Relaxed structures from a DFT study of these cases:
- HfCl4 adsorbed on a full inhibitor layer of ethanol (bound by EtOH + OH* → C2H5O* + H2O; 4.5 per nm²) on hydroxylated monoclinic ZrO2(-111), with 4.5 bridging OH per nm²
- the reaction [C2H5O]* + HfCl4 → Cl* + [C2H5O]HfCl3* at a full inhibitor layer of ethanol (bound by EtOH + OH* → C2H5O* + H2O; 4.5 per nm²) on hydroxylated monoclinic ZrO2(-111), with 4.5 bridging OH per nm²
- HfCl4 adsorbed on a full inhibitor layer of ethanol (bound by EtOH + OH* → C2H5O* + H2O; 4.5 per nm²), less one molecule per cell, on hydroxylated monoclinic ZrO2(-111), with 4.5 bridging OH per nm²
- the reaction O-H* + HfCl4 → O-HfCl3* + HCl at a full inhibitor layer of ethanol (bound by EtOH + OH* → C2H5O* + H2O; 4.5 per nm²), less one molecule per cell, on hydroxylated monoclinic ZrO2(-111), with 4.5 bridging OH per nm²
- the reaction [C2H5O]* + HfCl4 → Cl* + [C2H5O]HfCl3 at a full inhibitor layer of ethanol (bound by EtOH + OH* → C2H5O* + H2O; 4.5 per nm²), less one molecule per cell, on hydroxylated monoclinic ZrO2(-111), with 4.5 bridging OH per nm²

They can include metastable forms and reference structures, such as a clean host or a free molecule. Learned potentials proposed many of the starting structures, and made any amorphous part.

A slab (C12Cl4H36HfO78Zr36), relaxed in r2SCAN+rVV10 with the first 45 atoms held:
167
Lattice="11.9703 0 0 -4.9808 11.1149 0 0 0 30" pbc="T T F"
H 0.136 2.003 6.001
H 6.455 5.707 6.001
H 0.808 9.414 6
H 7.439 2.711 6.131
H 1.79 6.416 6.131
H -3.862 10.115 6.135
O -0.314 2.757 6.399
O 6.005 6.461 6.4
O 0.357 10.167 6.4
O 7.946 3.331 6.665
O 2.297 7.037 6.664
O -3.355 10.739 6.665
O 10.665 0.424 7.316
O 5.014 4.129 7.315
O -0.636 7.834 7.316
O 4.149 0.677 7.63
O 8.146 0.699 7.563
Zr 9.684 2.355 7.648
O -1.501 4.382 7.631
O 2.496 4.404 7.561
Zr 4.033 6.059 7.648
O -3.155 8.109 7.562
O 4.819 8.087 7.63
Zr -1.617 9.764 7.648
Zr 3.741 2.632 8.046
Zr -1.91 6.337 8.046
Zr 4.411 10.042 8.046
Zr 6.226 0.108 8.101
Zr 0.575 3.813 8.1
Zr 6.894 7.518 8.101
O 1.751 2.014 8.175
O 8.07 5.719 8.178
O 2.42 9.424 8.178
Zr 0.501 0.4 8.405
Zr 6.821 4.106 8.405
Zr 1.17 7.811 8.405
O 5.89 2.14 8.743
O 0.24 5.845 8.743
O 6.559 9.55 8.743
O -0.659 2.231 9.026
O 5.661 5.936 9.027
O 0.01 9.641 9.027
O 8.57 3.07 9.241
O 2.919 6.775 9.241
O -2.731 10.48 9.241
O 3.791 3.011 10.001
O -1.861 6.708 9.981
O 4.455 10.407 9.978
O 6.68 0.178 10.327
O 1.038 3.889 10.321
O 7.333 7.587 10.298
O 0.249 0.327 10.544
O 6.564 4.032 10.539
O 0.917 7.713 10.538
Zr -0.085 5.729 10.848
Zr 6.231 9.435 10.83
Zr 5.54 2.042 10.872
O -1.406 4.182 11.037
O 4.256 0.463 11.052
O 4.921 7.858 11.098
Zr 0.397 9.725 11.14
Zr -0.271 2.34 11.171
Zr 8.615 3.569 11.247
Zr 6.043 6.038 11.169
Zr 2.969 7.214 11.286
Zr -2.685 10.964 11.27
O 9.733 1.741 11.399
O 4.098 5.422 11.422
O -1.555 9.144 11.386
Zr 8.42 0.169 11.57
Zr 2.789 3.85 11.626
Zr -2.879 7.584 11.564
O 1.808 1.878 11.921
O 8.076 5.604 11.901
O 2.469 9.215 11.911
O 7.303 2.019 12.092
O 1.648 5.683 12.112
O -4.005 9.388 12.052
O -1.09 6.679 12.409
O 5.194 10.317 12.382
O 4.575 2.932 12.484
O -0.193 2.836 13.166
O 0.461 10.156 13.172
O 6.045 6.443 13.267
O 8.929 3.697 13.393
O -2.316 10.995 13.395
O 8.056 0.041 13.648
O 3.305 7.226 13.588
O -3.196 7.48 13.672
O 2.547 3.802 13.765
Zr 2.202 9.146 14.037
O 0.252 0.166 14.129
Zr 1.488 1.745 14.06
Zr 7.826 5.491 14.06
Zr 7.761 2.089 14.294
Zr 5.252 10.719 14.297
O 6.562 3.906 14.414
Zr 1.999 5.718 14.437
Zr -1.094 6.987 14.356
Zr -3.511 9.506 14.351
Zr 4.592 3.229 14.506
O 0.053 5.155 14.502
O 0.933 7.562 14.48
O 9.83 1.55 14.572
O 5.803 1.469 14.657
Zr -1.375 3.565 14.716
O 6.471 8.933 14.693
Zr -0.584 10.951 14.691
Zr 5.128 7.39 14.817
O -1.458 8.971 14.862
O 3.315 1.648 15.01
O 4.012 9.203 15.007
O -2.349 5.49 15.127
O 4.081 5.273 15.397
O 0.312 2.601 15.688
O 1.185 10.106 15.733
O 6.864 6.523 15.799
O 8.725 3.003 16.034
O -3.134 10.501 16.139
H -3.422 7.671 16.159
H 7.336 0.562 16.432
O 1.834 5.591 16.613
H -0.213 5.731 16.63
C 7.755 7.155 16.732
C 1.975 10.694 16.768
H 11.679 0.184 16.872
H 7.51 4.485 16.858
H 2.845 10.056 16.94
H -1.188 10.676 16.888
H 10.337 1.358 17.116
C 0.346 2.228 17.073
H 0.728 8.042 17.087
Cl 4.643 2.913 17.186
C 8.126 3.634 17.165
H 6.71 8.997 17.221
C -2.202 10.274 17.155
H 1.372 1.955 17.319
C 0.62 5.892 17.32
H 8.27 6.364 17.282
Cl 3.985 7.647 17.327
H -2.02 9.2 17.292
C 11.36 1.093 17.391
Hf 3.769 5.19 17.482
H 7.438 2.923 17.636
H 0.099 3.109 17.674
H -2.089 4.763 17.71
C 7.161 8.137 17.713
C 0.589 7.298 17.874
H 5.392 0.497 17.963
H 0.512 5.169 18.129
C 1.222 10.89 18.064
C 9.176 4.062 18.167
H -0.383 7.466 18.348
H 7.982 8.499 18.335
H 2.551 0.893 18.448
H 6.437 7.662 18.365
H 0.817 9.945 18.425
H 11.383 0.882 18.463
H 9.732 3.202 18.544
C -2.535 10.924 18.484
H 1.359 7.44 18.634
H 6.889 0.163 18.821
H -3.552 10.676 18.786
H 8.703 4.561 19.015
Cl 5.659 5.404 18.968
H -1.85 10.552 19.25
Cl 2.467 4.402 19.333

A slab (C12Cl4H36HfO78Zr36), relaxed in r2SCAN+rVV10 with the first 45 atoms held:
167
Lattice="11.9703 0 0 -4.9808 11.1149 0 0 0 30" pbc="T T F"
H 0.136 2.003 6.001
H 6.455 5.707 6.001
H 0.808 9.414 6
H 7.439 2.711 6.131
H 1.79 6.416 6.131
H -3.862 10.115 6.135
O -0.314 2.757 6.399
O 6.005 6.461 6.4
O 0.357 10.167 6.4
O 7.946 3.331 6.665
O 2.297 7.037 6.664
O -3.355 10.739 6.665
O 10.665 0.424 7.316
O 5.014 4.129 7.315
O -0.636 7.834 7.316
O 4.149 0.677 7.63
O 8.146 0.699 7.563
Zr 9.684 2.355 7.648
O -1.501 4.382 7.631
O 2.496 4.404 7.561
Zr 4.033 6.059 7.648
O -3.155 8.109 7.562
O 4.819 8.087 7.63
Zr -1.617 9.764 7.648
Zr 3.741 2.632 8.046
Zr -1.91 6.337 8.046
Zr 4.411 10.042 8.046
Zr 6.226 0.108 8.101
Zr 0.575 3.813 8.1
Zr 6.894 7.518 8.101
O 1.751 2.014 8.175
O 8.07 5.719 8.178
O 2.42 9.424 8.178
Zr 0.501 0.4 8.405
Zr 6.821 4.106 8.405
Zr 1.17 7.811 8.405
O 5.89 2.14 8.743
O 0.24 5.845 8.743
O 6.559 9.55 8.743
O -0.659 2.231 9.026
O 5.661 5.936 9.027
O 0.01 9.641 9.027
O 8.57 3.07 9.241
O 2.919 6.775 9.241
O -2.731 10.48 9.241
O 3.797 3.038 9.985
O -1.849 6.728 9.981
O 4.473 10.447 9.984
O 6.682 0.184 10.31
O 1.031 3.887 10.307
O 7.349 7.605 10.306
O 0.248 0.321 10.543
O 6.565 4.027 10.536
O 0.914 7.732 10.543
Zr 5.556 2.039 10.85
Zr 6.215 9.442 10.848
Zr -0.09 5.731 10.851
O 4.248 0.471 11.002
O -1.404 4.163 11.024
O 4.904 7.872 10.992
Zr 6.044 6.038 11.133
Zr -0.257 2.326 11.162
Zr 0.393 9.749 11.163
Zr 8.622 3.547 11.264
Zr 2.961 7.257 11.273
Zr -2.677 10.991 11.257
O -1.552 9.149 11.436
O 9.765 1.723 11.462
O 4.108 5.445 11.462
Zr 8.42 0.162 11.581
Zr 2.766 3.865 11.598
Zr -2.868 7.573 11.562
O 1.807 1.885 11.904
O 8.111 5.576 11.875
O 2.448 9.289 11.896
O 7.304 1.993 12.066
O 1.649 5.695 12.071
O -3.989 9.407 12.08
O 4.538 2.912 12.439
O -1.126 6.6 12.436
O 5.159 10.243 12.444
O 6.163 6.651 13.14
O -0.143 2.911 13.161
O 0.455 10.276 13.191
O 8.989 3.662 13.442
O -2.267 11.088 13.396
O 3.324 7.373 13.455
O 8.13 0.074 13.709
O 2.492 3.795 13.724
O -3.173 7.491 13.677
O 0.198 0.233 13.96
Zr 7.893 5.497 14.021
Zr 2.213 9.206 14.042
Zr 1.57 1.751 14.116
O 6.572 3.95 14.179
O 0.901 7.638 14.194
Zr -3.551 9.531 14.25
Zr 7.738 2.098 14.359
Zr 4.595 3.361 14.376
Zr 2.087 5.812 14.378
Zr -1.078 7.024 14.383
Zr 5.259 10.754 14.37
O 5.789 1.536 14.734
Zr -1.238 3.598 14.655
O 0.116 5.231 14.714
Zr 5.095 7.312 14.665
Zr -0.63 11.026 14.736
O 6.53 9.003 14.834
O 9.853 1.614 14.88
O 4.2 5.387 14.92
O -1.523 8.984 14.942
O 3.387 1.834 15.13
O -2.343 5.462 15.146
O 4.013 9.146 15.137
O 0.422 2.627 15.711
O 6.798 6.375 15.68
O 1.108 10.061 15.712
O -2.967 10.912 15.817
O 7.969 2.725 16.27
O 2.159 6.368 16.319
H 7.249 0.307 16.765
H 6.59 4.164 16.806
H 7.928 7.734 16.757
H 0.868 7.895 16.814
H 1.33 4.047 16.906
C 7.287 6.852 16.919
C 1.633 10.542 16.941
C 0.7 3.154 17.001
H -0.154 0.617 17.123
H 0.257 6.257 17.098
C 7.024 3.219 17.174
H -1.137 4.317 17.19
C 1.163 6.89 17.151
H 6.816 9.96 17.198
C -3.176 10.832 17.206
H 6.192 2.504 17.263
H 4.854 0.59 17.44
H 7.912 6.08 17.38
H 5.524 8.026 17.391
H 2.263 9.765 17.39
H 1.256 2.412 17.582
H -2.711 9.912 17.6
C -4.654 10.857 17.568
H 2.322 0.562 17.687
C -0.602 3.503 17.703
H 10.704 2.637 17.761
C 6.121 7.21 17.822
C 0.493 10.906 17.873
H 5.47 6.343 17.957
Cl 3.875 3.809 18.092
H -0.142 10.037 18.064
C 7.649 3.436 18.542
H 8.508 4.107 18.466
C 1.64 6.949 18.593
H -0.412 3.867 18.716
H 2.571 7.516 18.661
H -4.788 10.9 18.653
H 5.846 0.171 18.827
H 6.46 7.549 18.803
H 7.994 2.489 18.964
H 1.827 5.939 18.969
H 6.933 3.884 19.24
H 0.893 7.417 19.24
Hf 3.814 3.801 20.382
Cl 1.622 3.617 21.074
Cl 4.97 1.973 21.176
Cl 4.763 5.741 21.183

A slab (C12Cl4H36HfO78Zr36), relaxed in r2SCAN+rVV10 with the first 45 atoms held:
167
Lattice="11.9703 0 0 -4.9808 11.1149 0 0 0 30" pbc="T T F"
H 0.136 2.003 6.001
H 6.455 5.707 6.001
H 0.808 9.414 6
H 7.439 2.711 6.131
H 1.79 6.416 6.131
H -3.862 10.115 6.135
O -0.314 2.757 6.399
O 6.005 6.461 6.4
O 0.357 10.167 6.4
O 7.946 3.331 6.665
O 2.297 7.037 6.664
O -3.355 10.739 6.665
O 10.665 0.424 7.316
O 5.014 4.129 7.315
O -0.636 7.834 7.316
O 4.149 0.677 7.63
O 8.146 0.699 7.563
Zr 9.684 2.355 7.648
O -1.501 4.382 7.631
O 2.496 4.404 7.561
Zr 4.033 6.059 7.648
O -3.155 8.109 7.562
O 4.819 8.087 7.63
Zr -1.617 9.764 7.648
Zr 3.741 2.632 8.046
Zr -1.91 6.337 8.046
Zr 4.411 10.042 8.046
Zr 6.226 0.108 8.101
Zr 0.575 3.813 8.1
Zr 6.894 7.518 8.101
O 1.751 2.014 8.175
O 8.07 5.719 8.178
O 2.42 9.424 8.178
Zr 0.501 0.4 8.405
Zr 6.821 4.106 8.405
Zr 1.17 7.811 8.405
O 5.89 2.14 8.743
O 0.24 5.845 8.743
O 6.559 9.55 8.743
O -0.659 2.231 9.026
O 5.661 5.936 9.027
O 0.01 9.641 9.027
O 8.57 3.07 9.241
O 2.919 6.775 9.241
O -2.731 10.48 9.241
O 3.798 3.039 9.985
O -1.848 6.73 9.981
O 4.474 10.448 9.984
O 6.683 0.184 10.31
O 1.03 3.886 10.307
O 7.349 7.604 10.307
O 0.248 0.321 10.543
O 6.565 4.028 10.537
O 0.913 7.732 10.543
Zr 5.556 2.04 10.85
Zr 6.216 9.443 10.849
Zr -0.09 5.731 10.851
O 4.249 0.471 11
O -1.404 4.163 11.024
O 4.905 7.873 10.993
Zr 6.044 6.038 11.135
Zr -0.257 2.326 11.162
Zr 0.393 9.748 11.163
Zr 8.623 3.547 11.265
Zr 2.961 7.258 11.273
Zr -2.676 10.993 11.258
O -1.552 9.15 11.439
O 9.765 1.724 11.465
O 4.109 5.446 11.466
Zr 8.419 0.163 11.582
Zr 2.766 3.865 11.598
Zr -2.868 7.573 11.563
O 1.808 1.886 11.903
O 8.111 5.577 11.876
O 2.45 9.289 11.896
O 7.304 1.995 12.066
O 1.649 5.696 12.069
O -3.989 9.408 12.081
O 4.538 2.915 12.441
O -1.128 6.6 12.437
O 5.159 10.245 12.445
O 6.162 6.65 13.144
O -0.143 2.909 13.161
O 0.457 10.28 13.19
O 8.988 3.661 13.443
O -2.265 11.089 13.395
O 3.325 7.37 13.457
O 8.13 0.076 13.711
O 2.492 3.799 13.726
O -3.173 7.493 13.679
O 0.2 0.234 13.957
Zr 7.894 5.498 14.023
Zr 2.216 9.206 14.042
Zr 1.572 1.752 14.116
O 6.572 3.953 14.18
O 0.899 7.64 14.181
Zr -3.55 9.533 14.25
Zr 7.737 2.099 14.362
Zr 4.594 3.364 14.379
Zr 2.086 5.816 14.379
Zr -1.077 7.026 14.383
Zr 5.261 10.755 14.371
O 5.789 1.539 14.735
Zr -1.236 3.598 14.654
O 0.116 5.231 14.706
Zr 5.097 7.312 14.67
Zr -0.628 11.028 14.733
O 6.531 9.006 14.836
O 9.854 1.614 14.883
O 4.197 5.39 14.937
O -1.522 8.988 14.942
O 3.388 1.837 15.133
O -2.341 5.461 15.147
O 4.016 9.145 15.137
O 0.426 2.63 15.709
O 6.803 6.379 15.687
O 1.111 10.061 15.708
O -2.968 10.916 15.817
O 7.962 2.724 16.271
O 2.134 6.384 16.321
H 7.966 7.751 16.712
H 7.254 0.294 16.774
H 6.589 4.167 16.807
H 0.824 7.909 16.767
H 1.371 4.062 16.863
C 7.335 6.868 16.905
C 1.634 10.53 16.942
C 0.748 3.167 16.984
H 0.208 6.271 17.038
H -0.143 0.631 17.14
C 1.11 6.906 17.119
C 7.032 3.23 17.184
H -1.094 4.308 17.219
H 6.819 9.974 17.201
C -3.17 10.836 17.207
H 6.202 2.515 17.3
H 7.983 6.102 17.344
H 4.863 0.587 17.448
H 5.582 8.028 17.433
H 2.258 9.748 17.386
H 1.327 2.429 17.547
H -2.705 9.915 17.598
C -4.645 10.866 17.577
H 2.332 0.563 17.688
C -0.529 3.514 17.729
H -1.178 2.641 17.828
C 6.208 7.229 17.852
C 0.493 10.891 17.873
H 5.575 6.359 18.038
H -0.149 10.025 18.049
Cl 3.904 3.957 18.273
H 8.535 4.147 18.426
C 7.682 3.473 18.534
C 1.529 6.975 18.577
H -0.311 3.9 18.727
H 2.444 7.562 18.683
H -4.776 10.902 18.661
H 5.845 0.141 18.833
H 6.592 7.597 18.806
H 8.045 2.535 18.96
H 1.73 5.975 18.967
H 6.976 3.922 19.238
H 0.746 7.432 19.188
Hf 3.542 3.318 20.445
Cl 1.58 2.114 20.568
Cl 5.281 2.001 21.185
Cl 3.389 5.203 21.757

A slab (C12Cl4H36HfO78Zr36), relaxed in r2SCAN+rVV10 with the first 45 atoms held:
167
Lattice="11.9703 0 0 -4.9808 11.1149 0 0 0 30" pbc="T T F"
H 0.136 2.003 6.001
H 6.455 5.707 6.001
H 0.808 9.414 6
H 7.439 2.711 6.131
H 1.79 6.416 6.131
H -3.862 10.115 6.135
O -0.314 2.757 6.399
O 6.005 6.461 6.4
O 0.357 10.167 6.4
O 7.946 3.331 6.665
O 2.297 7.037 6.664
O -3.355 10.739 6.665
O 10.665 0.424 7.316
O 5.014 4.129 7.315
O -0.636 7.834 7.316
O 4.149 0.677 7.63
O 8.146 0.699 7.563
Zr 9.684 2.355 7.648
O -1.501 4.382 7.631
O 2.496 4.404 7.561
Zr 4.033 6.059 7.648
O -3.155 8.109 7.562
O 4.819 8.087 7.63
Zr -1.617 9.764 7.648
Zr 3.741 2.632 8.046
Zr -1.91 6.337 8.046
Zr 4.411 10.042 8.046
Zr 6.226 0.108 8.101
Zr 0.575 3.813 8.1
Zr 6.894 7.518 8.101
O 1.751 2.014 8.175
O 8.07 5.719 8.178
O 2.42 9.424 8.178
Zr 0.501 0.4 8.405
Zr 6.821 4.106 8.405
Zr 1.17 7.811 8.405
O 5.89 2.14 8.743
O 0.24 5.845 8.743
O 6.559 9.55 8.743
O -0.659 2.231 9.026
O 5.661 5.936 9.027
O 0.01 9.641 9.027
O 8.57 3.07 9.241
O 2.919 6.775 9.241
O -2.731 10.48 9.241
O 3.797 3.039 9.985
O -1.848 6.728 9.981
O 4.474 10.448 9.984
O 6.683 0.184 10.309
O 1.03 3.886 10.307
O 7.349 7.604 10.307
O 0.247 0.321 10.543
O 6.565 4.028 10.536
O 0.913 7.732 10.543
Zr 5.556 2.04 10.849
Zr 6.215 9.443 10.848
Zr -0.089 5.731 10.851
O 4.249 0.471 11
O -1.404 4.163 11.025
O 4.905 7.873 10.993
Zr 6.043 6.038 11.135
Zr -0.257 2.326 11.164
Zr 0.393 9.748 11.161
Zr 8.622 3.546 11.264
Zr 2.961 7.256 11.273
Zr -2.677 10.993 11.257
O -1.552 9.149 11.437
O 9.766 1.724 11.465
O 4.108 5.446 11.465
Zr 8.419 0.163 11.582
Zr 2.765 3.865 11.599
Zr -2.868 7.574 11.562
O 1.806 1.887 11.904
O 8.111 5.576 11.876
O 2.45 9.289 11.896
O 7.304 1.995 12.064
O 1.648 5.695 12.07
O -3.99 9.408 12.079
O 4.537 2.914 12.439
O -1.127 6.6 12.438
O 5.157 10.244 12.444
O 6.163 6.653 13.144
O -0.142 2.914 13.165
O 0.458 10.278 13.188
O 8.99 3.661 13.445
O -2.264 11.09 13.39
O 3.324 7.371 13.456
O 8.131 0.077 13.711
O 2.491 3.796 13.727
O -3.175 7.494 13.678
O 0.195 0.237 13.95
Zr 7.892 5.498 14.022
Zr 2.215 9.206 14.042
Zr 1.573 1.749 14.12
O 6.572 3.953 14.176
O 0.9 7.64 14.19
Zr -3.553 9.533 14.246
Zr 7.738 2.102 14.363
Zr 4.594 3.363 14.376
Zr 2.087 5.816 14.382
Zr -1.077 7.027 14.384
Zr 5.259 10.756 14.371
O 5.789 1.536 14.727
Zr -1.235 3.6 14.656
O 0.117 5.236 14.726
Zr 5.095 7.312 14.67
Zr -0.627 11.028 14.729
O 6.53 9.01 14.839
O 9.851 1.618 14.891
O 4.201 5.386 14.926
O -1.524 8.989 14.943
O 3.389 1.836 15.135
O -2.343 5.464 15.145
O 4.014 9.147 15.135
O 0.428 2.63 15.718
O 6.798 6.379 15.688
O 1.105 10.067 15.712
O -2.976 10.923 15.798
O 7.943 2.729 16.273
O 2.172 6.389 16.317
H 7.249 0.325 16.746
H 7.954 7.749 16.722
H 6.577 4.178 16.814
H 0.823 7.885 16.754
H 1.352 4.048 16.906
C 7.33 6.859 16.909
C 1.661 10.543 16.931
C 0.711 3.162 17.003
H -0.145 0.613 17.142
H 6.149 2.517 17.239
C 6.993 3.222 17.172
H -1.116 4.338 17.184
H 0.311 6.243 17.181
C 1.182 6.922 17.151
C -3.148 10.872 17.193
H 7.983 6.094 17.34
H 2.324 9.775 17.343
H 6.865 9.958 17.254
H 5.567 7.998 17.444
H 4.882 0.548 17.519
H 2.346 0.623 17.635
H 1.261 2.416 17.588
H -2.651 9.974 17.598
C -4.615 10.873 17.593
C -0.589 3.523 17.703
H 10.713 2.661 17.761
C 6.203 7.206 17.861
C 0.55 10.867 17.91
H 5.58 6.329 18.051
H -0.063 9.985 18.108
Cl 3.864 3.844 18.372
C 7.605 3.411 18.55
H 8.46 4.089 18.494
H 2.592 7.761 18.549
C 1.709 7.117 18.562
H -0.402 3.891 18.714
H -4.722 10.936 18.68
H 6.589 7.577 18.814
H 5.936 0.113 18.859
H 7.961 2.457 18.945
H 1.999 6.159 18.996
H 0.952 7.573 19.206
H 6.88 3.832 19.251
Cl 3.112 0.781 20.473
Hf 3.388 3.068 20.478
Cl 1.436 4.053 21.203
Cl 5.115 3.623 21.893

A slab (C12H36O78Zr36), relaxed in r2SCAN+rVV10 with the first 45 atoms held:
162
Lattice="11.9703 0 0 -4.9808 11.1149 0 0 0 27.5" pbc="T T F"
H 0.136 2.003 6.001
H 6.455 5.707 6.001
H 0.808 9.414 6
H 7.439 2.711 6.131
H 1.79 6.416 6.131
H -3.862 10.115 6.135
O -0.314 2.757 6.399
O 6.005 6.461 6.4
O 0.357 10.167 6.4
O 7.946 3.331 6.665
O 2.297 7.037 6.664
O -3.355 10.739 6.665
O 10.665 0.424 7.316
O 5.014 4.129 7.315
O -0.636 7.834 7.316
O 4.149 0.677 7.63
O 8.146 0.699 7.563
Zr 9.684 2.355 7.648
O -1.501 4.382 7.631
O 2.496 4.404 7.561
Zr 4.033 6.059 7.648
O -3.155 8.109 7.562
O 4.819 8.087 7.63
Zr -1.617 9.764 7.647
Zr 3.741 2.632 8.046
Zr -1.91 6.337 8.046
Zr 4.411 10.042 8.046
Zr 6.226 0.108 8.101
Zr 0.575 3.813 8.1
Zr 6.894 7.518 8.101
O 1.751 2.014 8.175
O 8.07 5.719 8.178
O 2.42 9.424 8.178
Zr 0.501 0.4 8.405
Zr 6.821 4.106 8.405
Zr 1.17 7.811 8.405
O 5.89 2.14 8.743
O 0.24 5.845 8.743
O 6.559 9.55 8.743
O -0.659 2.231 9.026
O 5.661 5.936 9.027
O 0.01 9.641 9.027
O 8.57 3.07 9.241
O 2.919 6.775 9.241
O -2.731 10.48 9.241
O 3.797 3.039 9.983
O -1.848 6.728 9.982
O 4.474 10.448 9.985
O 6.682 0.183 10.309
O 1.03 3.886 10.306
O 7.35 7.604 10.307
O 0.247 0.321 10.543
O 6.565 4.028 10.536
O 0.913 7.732 10.543
Zr 5.557 2.039 10.848
Zr 6.215 9.443 10.85
Zr -0.09 5.731 10.85
O 4.249 0.471 11.004
O -1.404 4.162 11.027
O 4.905 7.873 10.992
Zr 6.044 6.038 11.134
Zr -0.258 2.326 11.162
Zr 0.394 9.748 11.161
Zr 8.622 3.545 11.266
Zr 2.961 7.258 11.271
Zr -2.677 10.991 11.257
O -1.553 9.149 11.437
O 9.766 1.724 11.467
O 4.108 5.447 11.464
Zr 8.42 0.163 11.584
Zr 2.765 3.866 11.595
Zr -2.868 7.573 11.564
O 1.804 1.886 11.903
O 8.113 5.574 11.876
O 2.45 9.29 11.896
O 7.305 1.993 12.064
O 1.648 5.697 12.068
O -3.99 9.409 12.082
O 4.533 2.915 12.433
O -1.126 6.598 12.439
O 5.159 10.247 12.449
O 6.167 6.657 13.14
O -0.144 2.91 13.166
O 0.455 10.269 13.189
O -2.269 11.088 13.396
O 8.991 3.658 13.451
O 3.325 7.375 13.454
O 8.134 0.08 13.714
O 2.489 3.795 13.723
O -3.174 7.49 13.679
O 0.193 0.239 13.962
Zr 7.895 5.496 14.021
Zr 2.215 9.206 14.044
Zr 1.572 1.75 14.116
O 6.57 3.952 14.165
O 0.901 7.639 14.191
Zr -3.554 9.531 14.251
Zr 7.732 2.103 14.369
Zr 4.592 3.36 14.369
Zr 2.092 5.816 14.376
Zr -1.076 7.025 14.385
Zr 5.256 10.761 14.378
O 5.779 1.528 14.7
Zr -1.226 3.599 14.66
O 0.123 5.235 14.729
Zr 5.096 7.313 14.664
Zr -0.628 11.025 14.728
O 6.527 9.008 14.839
O 9.841 1.627 14.92
O 4.204 5.385 14.913
O -1.526 8.984 14.943
O 3.385 1.835 15.135
O -2.34 5.457 15.149
O 4.015 9.149 15.136
O 0.44 2.635 15.721
O 6.798 6.373 15.681
O 1.106 10.064 15.711
O -2.981 10.908 15.819
O 7.846 2.706 16.293
O 2.189 6.393 16.307
H 7.221 0.312 16.787
H 1.462 4.041 16.849
H 6.507 4.193 16.786
H 7.944 7.719 16.754
H 0.869 7.89 16.815
C 7.315 6.828 16.917
C 1.633 10.524 16.947
C 0.824 3.157 16.987
H 5.978 2.538 17.131
C 6.856 3.21 17.142
H 0.317 6.239 17.14
H -0.142 0.621 17.156
C 1.203 6.899 17.16
H 6.791 9.963 17.188
C -3.184 10.794 17.206
H -0.987 4.324 17.286
H 7.96 6.053 17.342
H 2.289 9.753 17.365
H 4.829 0.505 17.499
H 1.411 2.404 17.521
H 5.547 7.961 17.454
H -2.735 9.855 17.572
C -4.659 10.841 17.578
H 2.333 0.497 17.709
C -0.417 3.525 17.782
H -1.074 2.661 17.907
C 6.176 7.159 17.862
C 0.496 10.83 17.903
H 5.549 6.28 18.026
H -0.111 9.938 18.077
C 7.375 3.332 18.564
H 8.245 3.992 18.593
C 1.721 6.995 18.585
H 2.597 7.646 18.625
H -4.787 10.86 18.663
H -0.151 3.91 18.769
H 6.552 7.508 18.826
H 5.851 0.079 18.862
H 7.684 2.354 18.941
H 2.018 6.009 18.949
H 6.607 3.737 19.228
H 0.957 7.398 19.254
